Relaxed surfaces of Hf3Be2C4 (C2/c)

Miller indices refer to the conventional cell with roughly a = 10.1 Å, b = 7.7 Å, c = 4.9 Å, beta = 90.5°. A slab's termination, or an adsorbate's site, needn't be the most stable one. Unless it was free, the lattice is the bulk crystal's, which may come from another functional.

A (101) slab (20 Be, 40 C and 30 Hf atoms), relaxed in r2SCAN:
90
Lattice="7.5969 0 0 0 11.3458 0 0 0 25.5026" pbc="T T F"
Be 4.629 1.977 7.734
Be 6.767 7.65 7.734
C 6.08 1.005 7.933
C 5.316 6.678 7.933
Be 6.437 2.717 8.115
C 0.515 3.271 8.146
Hf 6.957 5.233 8.129
Be 4.959 8.39 8.115
C 3.283 8.944 8.146
Hf 4.438 10.905 8.129
C 3.054 1.329 8.218
Hf 2.691 3.515 8.193
C 0.745 7.002 8.218
Hf 1.107 9.188 8.193
Hf 0.605 1.127 8.529
C 4.957 3.545 8.533
Hf 3.193 6.8 8.529
C 6.438 9.218 8.533
Be 2.752 0.452 9.936
C 2.497 4.929 9.908
Be 1.047 6.125 9.936
C 1.301 10.602 9.908
Hf 4.822 1.892 10.296
Hf 4.775 4.939 10.266
C 6.988 5.35 10.321
Hf 6.573 7.565 10.296
Hf 6.62 10.612 10.266
C 4.408 11.022 10.321
C 7.119 1.548 10.544
Hf 0.664 3.523 10.472
C 4.277 7.221 10.544
Hf 3.134 9.196 10.472
C 2.555 1.804 11.149
C 1.244 7.477 11.149
Be 0.999 0.728 11.206
Be 2.8 6.401 11.206
C 5.114 3.554 12.001
C 6.282 9.227 12.001
Be 6.595 4.692 12.146
Be 4.8 10.365 12.146
Hf 2.87 3.485 12.545
Hf 0.929 9.158 12.545
C 0.591 3.841 12.636
C 3.207 9.514 12.636
Hf 6.745 1.975 12.751
Hf 4.65 7.648 12.751
C 0.591 0.109 12.866
C 3.207 5.781 12.866
Hf 2.87 0.464 12.957
Hf 0.929 6.137 12.957
Be 4.8 4.93 13.356
Be 6.595 10.603 13.356
C 5.114 0.395 13.501
C 6.282 6.068 13.501
Be 0.999 3.221 14.297
Be 2.8 8.894 14.297
C 2.555 2.146 14.354
C 1.244 7.818 14.354
Hf 0.664 0.426 15.031
C 7.119 2.401 14.959
Hf 3.134 6.099 15.031
C 4.277 8.074 14.959
Hf 4.822 2.057 15.206
C 4.408 4.273 15.181
Hf 6.62 4.683 15.237
Hf 6.573 7.73 15.206
C 6.988 9.945 15.181
Hf 4.775 10.356 15.237
Be 2.752 3.497 15.567
C 1.301 4.693 15.595
Be 1.047 9.17 15.567
C 2.497 10.366 15.595
C 4.957 0.404 16.969
Hf 0.605 2.822 16.974
C 6.438 6.077 16.969
Hf 3.193 8.495 16.974
Hf 2.691 0.434 17.31
C 3.054 2.62 17.285
Hf 1.107 6.107 17.31
C 0.745 8.293 17.285
C 0.515 0.678 17.357
Be 6.437 1.232 17.387
Hf 4.438 4.39 17.374
C 3.283 6.351 17.357
Be 4.959 6.905 17.387
Hf 6.957 10.063 17.374
C 6.08 2.944 17.569
C 5.316 8.617 17.569
Be 4.629 1.972 17.769
Be 6.767 7.645 17.769
